Relaxed structures: Mo(110) on BaO(110) (rock salt structure)

The metal film is strained to fit the substrate, and the learned potential PET-MAD placed it. DFT then relaxed the substrate's upper half and the film's two nearest planes, with the rest of the film rigid.

The interface (10 Ba, 24 Mo and 10 O atoms), relaxed in r2SCAN+rVV10:
44
Lattice="0 5.5177 0 -7.8033 0 0 0 0 27.8277" pbc="T T F"
Ba -5.854 2.82 5.5
Ba -1.952 2.82 5.5
O -5.854 5.201 5.7
O -1.952 5.201 5.7
O -3.903 2.745 7.235
O -0.002 2.745 7.235
Ba -3.903 0.008 7.325
Ba -0.001 0.008 7.325
O -5.852 0 9.32
O -1.951 0 9.32
Ba -5.852 2.759 9.32
Ba -1.951 2.759 9.32
O 0 2.759 11.086
Ba -0.001 0 11.177
O -3.903 2.758 11.224
Ba -3.901 0 11.296
Ba -1.896 2.538 13.008
Ba -5.905 2.978 13.009
O -6.255 0.377 13.331
O -1.567 5.145 13.326
Mo -6.438 0.354 15.244
Mo -1.393 5.165 15.24
Mo -3.938 1.369 15.805
Mo -1.283 2.267 15.838
Mo -6.553 3.241 15.837
Mo -3.892 4.144 15.806
Mo -0.034 1.316 17.828
Mo -5.246 2.245 17.846
Mo -2.59 3.266 17.847
Mo -7.802 4.195 17.827
Mo -2.625 0.461 17.877
Mo -5.211 5.051 17.876
Mo -6.519 0.456 20.06
Mo -3.918 1.376 20.06
Mo -1.317 2.295 20.06
Mo -6.519 3.215 20.06
Mo -3.918 4.135 20.06
Mo -1.317 5.054 20.06
Mo -2.617 0.456 22.283
Mo -0.017 1.376 22.283
Mo -5.219 2.295 22.283
Mo -2.617 3.215 22.283
Mo -0.017 4.135 22.283
Mo -5.219 5.054 22.283

The substrate's slab alone (10 Ba and 10 O atoms), relaxed in r2SCAN+rVV10:
20
Lattice="0 5.5177 0 -7.8033 0 0 0 0 27.8277" pbc="T T F"
Ba -5.854 2.82 5.5
Ba -1.952 2.82 5.5
O -5.854 5.201 5.7
O -1.952 5.201 5.7
O -3.903 2.745 7.235
O -0.002 2.745 7.235
Ba -3.903 0.008 7.325
Ba -0.001 0.008 7.325
O -5.852 0 9.32
O -1.951 0 9.32
Ba -5.852 2.759 9.32
Ba -1.951 2.759 9.32
Ba -3.901 0 11.315
Ba -0.001 5.517 11.314
O -3.903 2.757 11.384
O 0 2.758 11.383
O -5.858 0.383 12.945
O -1.954 5.125 12.934
Ba -5.851 2.758 13.125
Ba -1.95 2.76 13.122

The substrate's slab alone (10 Ba and 10 O atoms), relaxed in r2SCAN+rVV10:
20
Lattice="0 5.5177 0 -7.8033 0 0 0 0 27.8277" pbc="T T F"
Ba -5.854 2.82 5.5
Ba -1.952 2.82 5.5
O -5.854 5.201 5.7
O -1.952 5.201 5.7
O -3.903 2.745 7.235
O -0.002 2.745 7.235
Ba -3.903 0.008 7.325
Ba -0.001 0.008 7.325
O -5.852 0 9.32
O -1.951 0 9.32
Ba -5.852 2.759 9.32
Ba -1.951 2.759 9.32
Ba -3.903 0.009 11.316
Ba -0.001 0.009 11.316
O -3.903 2.746 11.406
O -0.002 2.746 11.406
O -5.854 5.2 12.94
O -1.952 5.2 12.94
Ba -5.854 2.821 13.139
Ba -1.953 2.821 13.139

The strained film alone (24 Mo atoms), relaxed in r2SCAN+rVV10:
24
Lattice="0 5.5177 0 -7.8033 0 0 0 0 27.8277" pbc="T T F"
Mo -6.527 0.824 15.493
Mo -3.926 1.743 15.493
Mo -1.325 2.663 15.493
Mo -6.527 3.583 15.493
Mo -3.926 4.502 15.493
Mo -1.325 5.422 15.493
Mo -2.623 0.822 17.586
Mo -0.022 1.742 17.586
Mo -5.224 2.662 17.586
Mo -2.623 3.581 17.586
Mo -0.022 4.501 17.586
Mo -5.224 5.42 17.586
Mo -6.524 0.823 19.791
Mo -3.923 1.743 19.791
Mo -1.322 2.662 19.791
Mo -6.524 3.582 19.791
Mo -3.923 4.502 19.791
Mo -1.322 5.421 19.791
Mo -2.622 0.823 22.013
Mo -0.021 1.743 22.013
Mo -5.223 2.662 22.013
Mo -2.622 3.582 22.013
Mo -0.021 4.502 22.013
Mo -5.223 5.421 22.013
